Relaxed structures from a DFT study of these cases:
- a 2-atom Rh cluster on bare RuO2(110)
- a single Rh adatom on bare RuO2(110)
- a 3-atom Rh cluster on bare RuO2(110)
- a 4-atom Rh cluster on bare RuO2(110)
- a 5-atom Rh cluster on bare RuO2(110)
- a 6-atom Rh cluster on bare RuO2(110)

They can include metastable forms and reference structures, such as a clean host or a free molecule. Learned potentials proposed many of the starting structures, and made any amorphous part.

A slab (O72RhRu36, net moment 2.2 μB), relaxed in PBEsol with the first 36 atoms held:
109
Lattice="11.253 0 0 -4.1649 10.4539 0 0 0 27.3" pbc="T T F"
O 0 0 2
O 8.684 1.742 2
O 6.114 3.484 2
O 3.544 5.227 2
O 0.975 6.969 2
O -1.595 8.711 2
O 2.367 0.725 3.229
Ru 4.342 0.871 3.229
Ru 9.968 0.871 3.229
O 6.316 1.017 3.229
O -0.202 2.467 3.229
Ru 1.772 2.613 3.229
Ru 7.399 2.613 3.229
O 3.747 2.759 3.229
O 8.481 4.21 3.229
Ru -0.797 4.356 3.229
Ru 4.829 4.356 3.229
O 1.177 4.502 3.229
O 5.912 5.952 3.229
Ru 2.259 6.098 3.229
Ru 7.886 6.098 3.229
O -1.393 6.244 3.229
O 3.342 7.694 3.229
Ru -0.31 7.84 3.229
Ru 5.316 7.84 3.229
O 7.291 7.986 3.229
O 0.772 9.437 3.229
Ru -2.88 9.582 3.229
Ru 2.747 9.582 3.229
O 4.721 9.728 3.229
O 0 0 4.457
O 8.684 1.742 4.457
O 6.114 3.484 4.457
O 3.544 5.227 4.457
O 0.975 6.969 4.457
O -1.595 8.711 4.457
O 4.336 0.864 5.108
O 1.771 2.605 5.109
O -0.802 4.342 5.106
O 7.879 6.1 5.104
O 5.311 7.836 5.107
O 2.742 9.576 5.108
Ru 3.054 1.736 6.316
Ru 0.484 3.48 6.315
Ru 9.17 5.217 6.307
Ru 6.597 6.966 6.308
Ru 4.028 8.707 6.316
Ru 1.455 10.446 6.313
O 1.961 0.13 6.386
O 6.709 1.598 6.366
Ru 8.677 1.74 6.396
O -0.606 1.876 6.379
O 4.144 3.34 6.371
Ru 6.11 3.475 6.407
O 8.079 3.618 6.377
O 1.577 5.084 6.37
Ru 3.543 5.22 6.401
O 5.511 5.354 6.381
O -0.996 6.825 6.365
Ru 0.972 6.962 6.404
O 2.941 7.099 6.381
O 7.685 8.572 6.368
Ru -1.599 8.703 6.402
O 0.368 8.84 6.379
O 5.113 10.313 6.37
Ru 7.08 10.45 6.399
O 4.342 0.865 7.535
O 1.774 2.619 7.529
O -0.78 4.387 7.531
O 7.892 6.099 7.513
O 5.315 7.839 7.531
O 2.744 9.58 7.529
O 8.664 1.735 8.32
O 6.094 3.464 8.333
O 3.546 5.203 8.324
O 0.969 6.951 8.324
O -1.598 8.687 8.326
O 7.077 10.409 8.334
Ru 4.354 0.857 9.402
O -0.14 2.453 9.429
Ru 1.807 2.605 9.416
Ru -0.809 4.379 9.432
Ru 7.877 6.091 9.375
Ru 5.31 7.817 9.4
Ru 2.729 9.56 9.393
O 8.478 4.237 9.514
O 5.923 5.966 9.524
O 3.352 7.701 9.535
O 0.779 9.445 9.535
O 4.685 9.683 9.54
O 2.396 0.737 9.551
Ru 9.923 0.792 9.562
O 6.314 0.969 9.577
Ru 7.422 2.6 9.631
O 3.752 2.723 9.589
Ru 4.833 4.353 9.615
O 1.17 4.469 9.569
Ru 2.26 6.08 9.617
O -1.415 6.202 9.595
Ru -0.309 7.83 9.62
O 7.271 7.947 9.561
Ru -2.873 9.567 9.617
O 6.138 3.498 10.658
O 3.56 5.232 10.716
O 0.98 6.958 10.701
O -1.581 8.726 10.712
O -4.156 10.434 10.688
O 8.648 1.782 10.926
Rh -0.831 2.63 11.246

A slab (O72RhRu36, net moment 5 μB), relaxed in PBEsol with the first 36 atoms held:
109
Lattice="11.253 0 0 -4.1649 10.4539 0 0 0 27.3" pbc="T T F"
O 0 0 2
O 8.684 1.742 2
O 6.114 3.484 2
O 3.544 5.227 2
O 0.975 6.969 2
O -1.595 8.711 2
O 2.367 0.725 3.229
Ru 4.342 0.871 3.229
Ru 9.968 0.871 3.229
O 6.316 1.017 3.229
O -0.202 2.467 3.229
Ru 1.772 2.613 3.229
Ru 7.399 2.613 3.229
O 3.747 2.759 3.229
O 8.481 4.21 3.229
Ru -0.797 4.356 3.229
Ru 4.829 4.356 3.229
O 1.177 4.502 3.229
O 5.912 5.952 3.229
Ru 2.259 6.098 3.229
Ru 7.886 6.098 3.229
O -1.393 6.244 3.229
O 3.342 7.694 3.229
Ru -0.31 7.84 3.229
Ru 5.316 7.84 3.229
O 7.291 7.986 3.229
O 0.772 9.437 3.229
Ru -2.88 9.582 3.229
Ru 2.747 9.582 3.229
O 4.721 9.728 3.229
O 0 0 4.457
O 8.684 1.742 4.457
O 6.114 3.484 4.457
O 3.544 5.227 4.457
O 0.975 6.969 4.457
O -1.595 8.711 4.457
O 4.334 0.871 5.104
O 1.766 2.608 5.108
O -0.803 4.349 5.108
O 7.881 6.091 5.108
O 5.314 7.83 5.109
O 2.741 9.567 5.106
Ru 3.052 1.738 6.309
Ru 0.483 3.478 6.316
Ru 9.163 5.218 6.313
Ru 6.597 6.962 6.316
Ru 4.026 8.705 6.315
Ru 1.46 10.443 6.307
O 1.966 0.126 6.381
O 6.712 1.597 6.364
Ru 8.68 1.734 6.402
O -0.605 1.871 6.38
O 4.141 3.343 6.366
Ru 6.109 3.474 6.401
O 8.076 3.612 6.379
O 1.568 5.084 6.369
Ru 3.535 5.221 6.396
O 5.505 5.356 6.386
O -1.001 6.824 6.366
Ru 0.967 6.965 6.395
O 2.938 7.102 6.38
O 7.687 8.566 6.37
Ru -1.6 8.701 6.405
O 0.369 8.842 6.378
O 5.12 10.31 6.367
Ru 7.085 10.446 6.399
O 4.346 0.871 7.514
O 1.77 2.611 7.531
O -0.801 4.352 7.53
O 7.885 6.09 7.536
O 5.318 7.845 7.528
O 2.762 9.613 7.531
O 8.676 1.722 8.324
O 6.112 3.455 8.325
O 3.535 5.176 8.33
O 0.954 6.959 8.32
O -1.618 8.688 8.332
O 7.083 10.429 8.322
Ru 4.33 0.86 9.375
Ru 1.764 2.586 9.4
Ru -0.818 4.33 9.395
Ru 7.895 6.081 9.402
O 3.401 7.675 9.42
Ru 5.349 7.828 9.417
Ru 2.733 9.602 9.432
O 2.377 0.735 9.521
O -0.195 2.472 9.539
O 8.485 4.215 9.538
O 1.138 4.451 9.541
O 0.766 9.46 9.513
Ru 9.966 0.849 9.62
O 6.291 0.971 9.599
Ru 7.398 2.598 9.621
O 3.724 2.717 9.563
Ru 4.832 4.336 9.616
Ru 2.215 6.011 9.557
O 5.936 5.961 9.552
O -1.397 6.194 9.577
Ru -0.292 7.827 9.627
O 7.293 7.946 9.59
Ru -2.878 9.575 9.613
O 4.711 9.691 9.574
O 0.013 0.003 10.713
O 8.687 1.726 10.7
O 6.127 3.497 10.705
O 3.552 5.206 10.691
O -1.575 8.723 10.662
O 0.941 7.009 10.91
Rh 2.723 7.843 11.24

A slab (O72RhRu36, net moment 8.7 μB), relaxed in r2SCAN+rVV10 with the first 36 atoms held:
109
Lattice="11.253 0 0 -4.1649 10.4539 0 0 0 27.3" pbc="T T F"
O 0 0 2
O 8.684 1.742 2
O 6.114 3.484 2
O 3.544 5.227 2
O 0.975 6.969 2
O -1.595 8.711 2
O 2.367 0.725 3.229
Ru 4.342 0.871 3.229
Ru 9.968 0.871 3.229
O 6.316 1.017 3.229
O -0.202 2.467 3.229
Ru 1.772 2.613 3.229
Ru 7.399 2.613 3.229
O 3.747 2.759 3.229
O 8.481 4.21 3.229
Ru -0.797 4.356 3.229
Ru 4.829 4.356 3.229
O 1.177 4.502 3.229
O 5.912 5.952 3.229
Ru 2.259 6.098 3.229
Ru 7.886 6.098 3.229
O -1.393 6.244 3.229
O 3.342 7.694 3.229
Ru -0.31 7.84 3.229
Ru 5.316 7.84 3.229
O 7.291 7.986 3.229
O 0.772 9.437 3.229
Ru -2.88 9.582 3.229
Ru 2.747 9.582 3.229
O 4.721 9.728 3.229
O 0 0 4.457
O 8.684 1.742 4.457
O 6.114 3.484 4.457
O 3.544 5.227 4.457
O 0.975 6.969 4.457
O -1.595 8.711 4.457
O 4.339 0.862 5.102
O 1.766 2.606 5.102
O -0.802 4.344 5.101
O 7.882 6.09 5.098
O 5.307 7.835 5.1
O 2.742 9.577 5.102
Ru 3.055 1.738 6.328
Ru 0.476 3.483 6.333
Ru 9.175 5.213 6.323
Ru 6.595 6.966 6.319
Ru 4.028 8.707 6.33
Ru 1.456 10.447 6.326
O 1.973 0.139 6.389
O 6.703 1.589 6.37
Ru 8.677 1.735 6.42
O -0.6 1.882 6.399
O 4.135 3.334 6.374
Ru 6.11 3.475 6.416
O 8.086 3.623 6.391
O 1.567 5.076 6.37
Ru 3.539 5.22 6.417
O 5.515 5.365 6.391
O -1.003 6.816 6.364
Ru 0.969 6.961 6.419
O 2.944 7.109 6.39
O 7.682 8.557 6.363
Ru -1.598 8.701 6.415
O 0.376 8.85 6.385
O 5.111 10.302 6.38
Ru 7.088 10.446 6.412
O 7.89 6.11 7.546
O 4.342 0.868 7.573
O 1.776 2.612 7.562
O -0.773 4.393 7.575
O 5.314 7.84 7.568
O 2.743 9.579 7.568
O 8.648 1.717 8.347
O 6.095 3.444 8.348
O 3.521 5.204 8.345
O 0.95 6.944 8.349
O -1.601 8.678 8.343
O 7.086 10.401 8.339
Ru 4.349 0.855 9.43
Ru 1.784 2.597 9.414
Ru 7.861 6.092 9.389
Ru 5.299 7.819 9.425
Ru 2.725 9.563 9.421
O 8.439 4.239 9.541
Ru -0.833 4.36 9.512
O 2.391 0.727 9.603
Ru 9.953 0.791 9.58
O -0.188 2.425 9.555
O 3.737 2.724 9.619
O 5.908 5.955 9.575
O 3.334 7.696 9.603
O 7.264 7.952 9.641
O 0.775 9.435 9.615
O 4.683 9.69 9.611
O 6.312 0.981 9.681
Ru 7.385 2.623 9.655
Ru 4.814 4.343 9.662
O 1.159 4.457 9.655
Ru 2.242 6.077 9.663
O -1.434 6.214 9.676
Ru -0.322 7.821 9.676
Ru -2.865 9.556 9.682
O 8.768 1.859 10.828
O 6.114 3.499 10.778
O 3.543 5.226 10.778
O 0.957 6.953 10.792
O -1.589 8.71 10.812
O -4.145 10.423 10.761
Rh -0.928 3.025 11.505

A slab (O72RhRu36, net moment 6.5 μB), relaxed in RPBE with the first 36 atoms held:
109
Lattice="11.253 0 0 -4.1649 10.4539 0 0 0 27.3" pbc="T T F"
O 0 0 2
O 8.684 1.742 2
O 6.114 3.484 2
O 3.544 5.227 2
O 0.975 6.969 2
O -1.595 8.711 2
O 2.367 0.725 3.229
Ru 4.342 0.871 3.229
Ru 9.968 0.871 3.229
O 6.316 1.017 3.229
O -0.202 2.467 3.229
Ru 1.772 2.613 3.229
Ru 7.399 2.613 3.229
O 3.747 2.759 3.229
O 8.481 4.21 3.229
Ru -0.797 4.356 3.229
Ru 4.829 4.356 3.229
O 1.177 4.502 3.229
O 5.912 5.952 3.229
Ru 2.259 6.098 3.229
Ru 7.886 6.098 3.229
O -1.393 6.244 3.229
O 3.342 7.694 3.229
Ru -0.31 7.84 3.229
Ru 5.316 7.84 3.229
O 7.291 7.986 3.229
O 0.772 9.437 3.229
Ru -2.88 9.582 3.229
Ru 2.747 9.582 3.229
O 4.721 9.728 3.229
O 0 0 4.457
O 8.684 1.742 4.457
O 6.114 3.484 4.457
O 3.544 5.227 4.457
O 0.975 6.969 4.457
O -1.595 8.711 4.457
O 4.332 0.867 5.149
O -0.796 4.344 5.145
O 7.883 6.101 5.142
O 5.311 7.836 5.144
O 2.74 9.578 5.145
O 1.775 2.611 5.152
O 6.708 1.595 6.429
Ru 3.052 1.741 6.403
O -0.599 1.883 6.438
Ru 0.485 3.483 6.398
O 8.085 3.625 6.437
O 1.577 5.083 6.446
Ru -2.075 5.217 6.386
O -0.996 6.824 6.44
Ru 6.598 6.968 6.38
O 7.683 8.572 6.44
Ru 4.028 8.709 6.39
O 0.371 8.847 6.449
O 5.113 10.311 6.434
Ru 1.454 10.449 6.387
Ru 11.246 0 6.479
O 1.964 0.136 6.458
Ru 8.68 1.742 6.451
O 4.145 3.34 6.451
Ru 6.116 3.475 6.487
Ru 3.546 5.222 6.48
O 5.518 5.358 6.455
Ru 0.974 6.964 6.483
O 2.945 7.105 6.452
Ru -1.598 8.706 6.479
O 7.896 6.104 7.628
O 5.312 7.843 7.65
O 4.346 0.87 7.664
O 1.763 2.611 7.67
O -0.777 4.381 7.665
O 2.742 9.58 7.65
O 8.684 1.741 8.406
O 3.546 5.21 8.449
O 0.97 6.961 8.448
O -1.596 8.704 8.448
O 6.113 3.453 8.458
O 7.076 10.435 8.452
Ru 7.877 6.109 9.516
Ru 2.728 9.57 9.543
Ru 4.366 0.87 9.563
Ru 1.792 2.621 9.587
Ru -0.805 4.397 9.617
Ru 5.308 7.83 9.552
O 2.399 0.754 9.734
Ru 9.888 0.824 9.745
O 3.755 2.731 9.733
O 8.485 4.257 9.667
O 5.924 5.97 9.698
O 3.35 7.709 9.715
O 7.271 7.968 9.73
O 0.779 9.454 9.743
O 4.674 9.689 9.697
O 6.341 0.98 9.786
O -0.184 2.473 9.768
Ru 7.481 2.598 9.804
Ru 4.853 4.343 9.779
O 1.175 4.481 9.768
Ru 2.265 6.09 9.803
O -1.418 6.226 9.756
Ru -0.311 7.84 9.805
Ru -2.879 9.593 9.784
O 6.173 3.488 10.864
O 3.57 5.232 10.917
O 0.976 6.963 10.928
O -1.595 8.728 10.921
O 7.048 10.434 10.867
O 8.789 1.845 11.191
Rh -0.848 2.924 11.664

A slab (O72Rh2Ru36, net moment 2.4 μB), relaxed in PBEsol with the first 36 atoms held:
110
Lattice="11.253 0 0 -4.1649 10.4539 0 0 0 27.3" pbc="T T F"
O 0 0 2
O 8.684 1.742 2
O 6.114 3.484 2
O 3.544 5.227 2
O 0.975 6.969 2
O -1.595 8.711 2
O 2.367 0.725 3.229
Ru 4.342 0.871 3.229
Ru 9.968 0.871 3.229
O 6.316 1.017 3.229
O -0.202 2.467 3.229
Ru 1.772 2.613 3.229
Ru 7.399 2.613 3.229
O 3.747 2.759 3.229
O 8.481 4.21 3.229
Ru -0.797 4.356 3.229
Ru 4.829 4.356 3.229
O 1.177 4.502 3.229
O 5.912 5.952 3.229
Ru 2.259 6.098 3.229
Ru 7.886 6.098 3.229
O -1.393 6.244 3.229
O 3.342 7.694 3.229
Ru -0.31 7.84 3.229
Ru 5.316 7.84 3.229
O 7.291 7.986 3.229
O 0.772 9.437 3.229
Ru -2.88 9.582 3.229
Ru 2.747 9.582 3.229
O 4.721 9.728 3.229
O 0 0 4.457
O 8.684 1.742 4.457
O 6.114 3.484 4.457
O 3.544 5.227 4.457
O 0.975 6.969 4.457
O -1.595 8.711 4.457
O 4.335 0.876 5.111
O 1.77 2.616 5.112
O -0.794 4.354 5.112
O 7.892 6.094 5.109
O 5.33 7.831 5.099
O 2.739 9.588 5.104
Ru 5.62 0.004 6.31
Ru 3.056 1.743 6.325
Ru 0.489 3.483 6.321
Ru -2.079 5.224 6.325
Ru 6.607 6.965 6.306
Ru 4.034 8.709 6.294
Ru 11.248 0.003 6.404
O 1.966 0.136 6.383
O 6.713 1.607 6.378
Ru 8.684 1.74 6.396
O -0.601 1.88 6.371
O 4.144 3.35 6.383
Ru 6.113 3.488 6.395
O 8.083 3.621 6.376
O 1.575 5.089 6.371
Ru 3.54 5.23 6.404
O 5.508 5.366 6.37
O -0.993 6.831 6.377
Ru 0.976 6.969 6.396
O 2.943 7.109 6.371
O 7.685 8.578 6.37
Ru -1.599 8.711 6.395
O 0.37 8.85 6.378
O 5.117 10.316 6.37
O 4.334 0.876 7.541
O -0.797 4.355 7.547
O 7.893 6.093 7.541
O 5.317 7.839 7.505
O 2.762 9.572 7.513
O 1.769 2.615 7.551
O -0.003 0.019 8.334
O 8.698 1.743 8.323
O 6.104 3.526 8.32
O 3.525 5.222 8.334
O 0.978 6.954 8.324
O -1.637 8.704 8.32
Ru 4.308 0.893 9.447
O 6.292 1.028 9.433
Ru 1.745 2.631 9.426
Ru -0.781 4.344 9.413
Ru 7.887 6.097 9.415
Ru 5.346 7.819 9.365
O 0.752 9.455 9.432
Ru 2.809 9.54 9.402
O 3.396 7.704 9.532
O 4.732 9.674 9.532
O 2.367 0.77 9.599
Ru 9.932 0.867 9.63
O -0.213 2.485 9.61
O 3.704 2.743 9.6
Ru 7.429 2.688 9.567
O 8.517 4.244 9.569
Ru 4.816 4.354 9.614
O 1.156 4.504 9.61
O 5.937 5.964 9.553
Ru 2.249 6.131 9.63
O -1.412 6.198 9.57
Ru -0.369 7.784 9.567
O 7.289 7.958 9.553
Ru -2.883 9.595 9.614
O 6.093 3.487 10.712
O 3.541 5.245 10.674
O -1.606 8.729 10.712
O 7.069 10.449 10.674
O 8.601 1.649 10.864
O 1.029 7.076 10.865
Rh 6.742 0.773 11.28
Rh 1.154 9.126 11.278

A slab (O72Rh2Ru36, net moment 2.2 μB), relaxed in PBEsol with the first 36 atoms held:
110
Lattice="11.253 0 0 -4.1649 10.4539 0 0 0 27.3" pbc="T T F"
O 0 0 2
O 8.684 1.742 2
O 6.114 3.484 2
O 3.544 5.227 2
O 0.975 6.969 2
O -1.595 8.711 2
O 2.367 0.725 3.229
Ru 4.342 0.871 3.229
Ru 9.968 0.871 3.229
O 6.316 1.017 3.229
O -0.202 2.467 3.229
Ru 1.772 2.613 3.229
Ru 7.399 2.613 3.229
O 3.747 2.759 3.229
O 8.481 4.21 3.229
Ru -0.797 4.356 3.229
Ru 4.829 4.356 3.229
O 1.177 4.502 3.229
O 5.912 5.952 3.229
Ru 2.259 6.098 3.229
Ru 7.886 6.098 3.229
O -1.393 6.244 3.229
O 3.342 7.694 3.229
Ru -0.31 7.84 3.229
Ru 5.316 7.84 3.229
O 7.291 7.986 3.229
O 0.772 9.437 3.229
Ru -2.88 9.582 3.229
Ru 2.747 9.582 3.229
O 4.721 9.728 3.229
O 0 0 4.457
O 8.684 1.742 4.457
O 6.114 3.484 4.457
O 3.544 5.227 4.457
O 0.975 6.969 4.457
O -1.595 8.711 4.457
O 4.35 0.861 5.106
O 1.777 2.615 5.104
O -0.802 4.354 5.104
O 7.878 6.107 5.106
O 5.315 7.841 5.11
O 2.748 9.581 5.11
Ru 3.061 1.741 6.308
Ru 0.488 3.484 6.302
Ru 9.167 5.227 6.308
Ru 6.599 6.971 6.315
Ru 4.032 8.711 6.325
Ru 1.464 10.451 6.315
O 1.967 0.137 6.377
O 6.712 1.606 6.379
Ru 8.681 1.746 6.397
O -0.602 1.879 6.375
O 4.147 3.345 6.38
Ru 6.114 3.484 6.41
O 8.081 3.623 6.38
O 1.577 5.09 6.376
Ru 3.547 5.223 6.397
O 5.516 5.362 6.379
O -0.992 6.832 6.377
Ru 0.977 6.97 6.398
O 2.946 7.104 6.381
O 7.69 8.574 6.37
Ru -1.595 8.711 6.397
O 0.373 8.848 6.37
O 5.117 10.319 6.381
Ru 7.087 10.453 6.398
O 4.342 0.866 7.53
O 1.77 2.59 7.515
O -0.795 4.378 7.515
O 7.886 6.102 7.531
O 5.314 7.844 7.544
O 2.749 9.578 7.544
O 8.673 1.751 8.327
O 6.114 3.484 8.348
O 3.555 5.218 8.327
O 0.974 7.005 8.328
O -1.595 8.711 8.319
O 7.089 10.418 8.328
Ru 4.379 0.856 9.4
O -0.174 2.468 9.43
Ru 1.822 2.558 9.407
Ru -0.848 4.411 9.407
O 1.148 4.501 9.429
Ru 7.848 6.113 9.4
Ru 5.321 7.838 9.413
Ru 2.742 9.584 9.413
O 3.767 2.705 9.545
O 8.461 4.264 9.545
O 2.412 0.742 9.576
Ru 9.93 0.816 9.58
O 6.337 0.992 9.591
Ru 7.429 2.628 9.636
Ru 4.799 4.34 9.636
O 5.891 5.977 9.59
O -1.438 6.227 9.576
Ru 2.298 6.153 9.58
O 3.371 7.722 9.563
Ru -0.32 7.841 9.616
O 7.27 7.972 9.572
O 0.793 9.451 9.572
Ru -2.871 9.581 9.616
O 4.692 9.7 9.564
O 0.016 0.009 10.693
O 6.114 3.484 10.671
O 0.958 6.96 10.693
O -1.595 8.711 10.721
O 8.778 1.855 10.864
O 3.451 5.114 10.865
Rh -0.555 2.752 11.291
Rh 1.534 4.218 11.29

A slab (O72Rh2Ru36, net moment 5.6 μB), relaxed in PBEsol with the first 36 atoms held:
110
Lattice="11.253 0 0 -4.1649 10.4539 0 0 0 27.3" pbc="T T F"
O 0 0 2
O 8.684 1.742 2
O 6.114 3.484 2
O 3.544 5.227 2
O 0.975 6.969 2
O -1.595 8.711 2
O 2.367 0.725 3.229
Ru 4.342 0.871 3.229
Ru 9.968 0.871 3.229
O 6.316 1.017 3.229
O -0.202 2.467 3.229
Ru 1.772 2.613 3.229
Ru 7.399 2.613 3.229
O 3.747 2.759 3.229
O 8.481 4.21 3.229
Ru -0.797 4.356 3.229
Ru 4.829 4.356 3.229
O 1.177 4.502 3.229
O 5.912 5.952 3.229
Ru 2.259 6.098 3.229
Ru 7.886 6.098 3.229
O -1.393 6.244 3.229
O 3.342 7.694 3.229
Ru -0.31 7.84 3.229
Ru 5.316 7.84 3.229
O 7.291 7.986 3.229
O 0.772 9.437 3.229
Ru -2.88 9.582 3.229
Ru 2.747 9.582 3.229
O 4.721 9.728 3.229
O 0 0 4.457
O 8.684 1.742 4.457
O 6.114 3.484 4.457
O 3.544 5.227 4.457
O 0.975 6.969 4.457
O -1.595 8.711 4.457
O 4.343 0.871 5.109
O 1.772 2.614 5.109
O -0.798 4.356 5.108
O 7.886 6.097 5.109
O 5.315 7.84 5.109
O 2.747 9.582 5.108
Ru 5.628 0 6.315
Ru 3.058 1.743 6.313
Ru 0.487 3.486 6.315
Ru -2.082 5.226 6.315
Ru 6.601 6.968 6.314
Ru 4.03 8.711 6.315
O 1.969 0.138 6.375
O 6.717 1.605 6.377
Ru 8.686 1.74 6.4
O -0.6 1.878 6.375
O 4.146 3.348 6.37
Ru 6.114 3.485 6.397
O 8.083 3.62 6.377
O 1.575 5.091 6.377
Ru 3.544 5.227 6.397
O 5.512 5.363 6.371
O -0.995 6.833 6.374
Ru 0.972 6.971 6.4
O 2.941 7.106 6.378
O 7.689 8.573 6.375
Ru -1.596 8.712 6.393
O 0.372 8.849 6.375
O 5.122 10.316 6.374
Ru -4.163 10.453 6.394
O 4.343 0.871 7.528
O 1.772 2.614 7.529
O -0.797 4.356 7.532
O 7.886 6.098 7.529
O 5.316 7.84 7.529
O 2.747 9.583 7.532
O 11.238 0.009 8.324
O 8.677 1.746 8.338
O 6.111 3.486 8.319
O 3.547 5.225 8.319
O 0.981 6.964 8.338
O -1.58 8.7 8.323
Ru 4.34 0.868 9.392
Ru 1.77 2.61 9.393
Ru -0.798 4.356 9.396
Ru 7.887 6.1 9.393
Ru 5.318 7.842 9.393
Ru 2.747 9.582 9.396
O 2.382 0.746 9.512
O -0.193 2.487 9.549
O 3.728 2.731 9.549
O 5.93 5.979 9.549
O 7.276 7.963 9.517
O 0.787 9.453 9.549
Ru -2.88 9.581 9.546
Ru 9.937 0.893 9.603
O 6.294 0.991 9.556
Ru 7.382 2.624 9.624
O 8.497 4.239 9.555
Ru 4.829 4.355 9.616
O 1.161 4.471 9.556
Ru 2.275 6.087 9.624
O -1.402 6.224 9.551
O 3.364 7.72 9.555
Ru -0.279 7.82 9.603
O 4.706 9.712 9.551
O 8.662 1.758 10.698
O 6.108 3.488 10.715
O 3.55 5.223 10.715
O 0.997 6.955 10.698
O -1.605 8.72 10.799
O -4.153 10.447 10.796
Rh -2.87 9.604 12.01
Rh -2.892 9.693 14.216

A slab (O72Rh2Ru36, net moment 3.7 μB), relaxed in PBEsol with the first 36 atoms held:
110
Lattice="11.253 0 0 -4.1649 10.4539 0 0 0 27.3" pbc="T T F"
O 0 0 2
O 8.684 1.742 2
O 6.114 3.484 2
O 3.544 5.227 2
O 0.975 6.969 2
O -1.595 8.711 2
O 2.367 0.725 3.229
Ru 4.342 0.871 3.229
Ru 9.968 0.871 3.229
O 6.316 1.017 3.229
O -0.202 2.467 3.229
Ru 1.772 2.613 3.229
Ru 7.399 2.613 3.229
O 3.747 2.759 3.229
O 8.481 4.21 3.229
Ru -0.797 4.356 3.229
Ru 4.829 4.356 3.229
O 1.177 4.502 3.229
O 5.912 5.952 3.229
Ru 2.259 6.098 3.229
Ru 7.886 6.098 3.229
O -1.393 6.244 3.229
O 3.342 7.694 3.229
Ru -0.31 7.84 3.229
Ru 5.316 7.84 3.229
O 7.291 7.986 3.229
O 0.772 9.437 3.229
Ru -2.88 9.582 3.229
Ru 2.747 9.582 3.229
O 4.721 9.728 3.229
O 0 0 4.457
O 8.684 1.742 4.457
O 6.114 3.484 4.457
O 3.544 5.227 4.457
O 0.975 6.969 4.457
O -1.595 8.711 4.457
O 4.333 0.877 5.108
O 1.769 2.615 5.111
O -0.793 4.353 5.111
O 7.891 6.094 5.108
O 5.332 7.829 5.098
O 2.739 9.588 5.102
Ru 5.619 0.005 6.305
Ru 3.056 1.743 6.323
Ru 0.49 3.483 6.319
Ru -2.079 5.224 6.322
Ru 6.606 6.965 6.306
Ru 4.034 8.71 6.291
Ru 11.249 0.003 6.409
O 1.965 0.136 6.385
O 6.712 1.607 6.376
Ru 8.684 1.739 6.396
O -0.599 1.879 6.371
O 4.145 3.351 6.386
Ru 6.114 3.487 6.401
O 8.084 3.622 6.377
O 1.576 5.088 6.371
Ru 3.54 5.23 6.409
O 5.508 5.364 6.374
O -0.993 6.83 6.376
Ru 0.977 6.97 6.396
O 2.945 7.108 6.368
O 7.687 8.579 6.374
Ru -1.597 8.71 6.401
O 0.37 8.851 6.376
O 5.118 10.314 6.367
O 4.333 0.877 7.535
O -0.797 4.355 7.543
O 7.893 6.093 7.539
O 5.316 7.84 7.503
O 2.761 9.573 7.509
O 1.769 2.615 7.55
O -0.004 0.02 8.336
O 8.698 1.74 8.316
O 6.104 3.524 8.326
O 3.524 5.223 8.336
O 0.982 6.956 8.316
O -1.636 8.706 8.327
Ru 4.305 0.896 9.44
O 6.287 1.03 9.429
Ru 1.744 2.632 9.428
Ru -0.786 4.348 9.408
Ru 7.888 6.096 9.414
Ru 5.343 7.822 9.363
O 0.749 9.459 9.429
Ru 2.807 9.541 9.401
O 5.937 5.968 9.545
O 3.393 7.705 9.534
O 7.285 7.957 9.545
O 4.73 9.677 9.534
O 2.363 0.772 9.593
Ru 9.918 0.88 9.639
O -0.215 2.491 9.607
O 3.701 2.746 9.593
Ru 7.436 2.677 9.573
O 8.516 4.241 9.567
Ru 4.816 4.357 9.611
O 1.149 4.505 9.607
Ru 2.232 6.141 9.639
O -1.409 6.2 9.567
Ru -0.355 7.782 9.573
Ru -2.886 9.594 9.611
O 11.23 0.002 10.657
O 6.1 3.495 10.703
O 3.533 5.247 10.657
O -1.61 8.721 10.703
O 8.616 1.655 10.909
O 1.03 7.061 10.911
Rh 6.753 0.77 11.272
Rh 1.163 9.119 11.271
